Relaxed structures from a DFT study of the aqueous equilibrium [Ga(C2O4)(H2O)4]⁺ + C2O4²⁻ ⇌ [Ga(C2O4)2(H2O)2]⁻ + 2 H2O; ligand, in any protonation state: oxalate

They can include metastable forms and fragments. Learned potentials proposed many of the starting structures.

A dissolved species (4 C, 1 Ga, 4 H and 10 O atoms, charge -1, singlet), relaxed in B3LYP-D4 in a continuum of water:
19
pbc="F F F"
Ga 0.183 -0.044 0.031
O -1.082 0.719 -1.275
C -1.796 -0.166 -1.885
O -2.649 0.066 -2.736
C -1.492 -1.642 -1.454
O -0.579 -1.752 -0.547
O -2.1 -2.576 -1.966
O 0.916 1.656 0.663
C 0.358 2.115 1.734
O 0.661 3.16 2.299
C -0.79 1.209 2.295
O -0.997 0.141 1.605
O -1.402 1.54 3.306
O 1.636 -0.024 -1.442
O 1.539 -1.114 1.136
H 1.294 0.19 -2.327
H 1.793 -1.98 0.774
H 2.139 -0.851 -1.542
H 2.368 -0.644 1.332

A dissolved species with 12 outer waters (4 C, 1 Ga, 28 H and 22 O atoms, charge -1, singlet), relaxed in B3LYP-D4 in a continuum of water:
55
pbc="F F F"
Ga -0.332 0.065 0.291
O -2.09 0.888 -0.171
C -3.018 0.045 -0.431
O -4.182 0.321 -0.729
C -2.57 -1.45 -0.362
O -1.329 -1.612 -0.05
O -3.362 -2.352 -0.617
O 0.494 1.811 0.768
C 0.517 2.064 2.025
O 1.123 3.003 2.546
C -0.294 1.053 2.896
O -0.773 0.063 2.241
O -0.422 1.253 4.105
O 0.25 0.327 -1.593
O 1.384 -0.867 0.721
H -0.315 -0.084 -2.32
H 1.356 -1.851 0.925
H 1.203 0.108 -1.752
H 2.073 -0.728 0.018
O -1.249 -0.558 -3.541
H -0.734 -0.669 -4.354
H -1.837 -1.359 -3.493
O 0.265 -3.434 -1.421
H 0.896 -2.876 -1.902
H -0.369 -2.797 -1.02
O 1.313 -3.476 1.142
H 2.198 -3.862 1.238
H 1.031 -3.69 0.222
O -2.914 -2.711 -3.463
H -2.333 -3.511 -3.468
H -3.27 -2.683 -2.556
O 3.856 2.983 1.747
H 4.213 2.298 2.332
H 2.912 3.058 2.004
O 2.879 -0.154 -1.374
H 3.303 0.741 -1.227
H 3.497 -0.686 -1.895
O 1.293 3.539 -1.263
H 0.818 3.228 -2.049
H 0.955 2.974 -0.533
O 3.779 2.319 -0.956
H 2.953 2.804 -1.19
H 3.877 2.496 0.01
O -4.74 3.045 -0.961
H -4.557 2.081 -0.877
H -5.675 3.097 -1.208
O -1.192 -4.858 -3.281
H -0.605 -4.403 -2.63
H -0.64 -4.994 -4.066
O 1.808 3.454 5.228
H 1.507 3.254 4.315
H 2.491 4.131 5.114
O -1.98 -0.611 5.477
H -2.035 -0.279 6.385
H -1.427 0.052 5.003
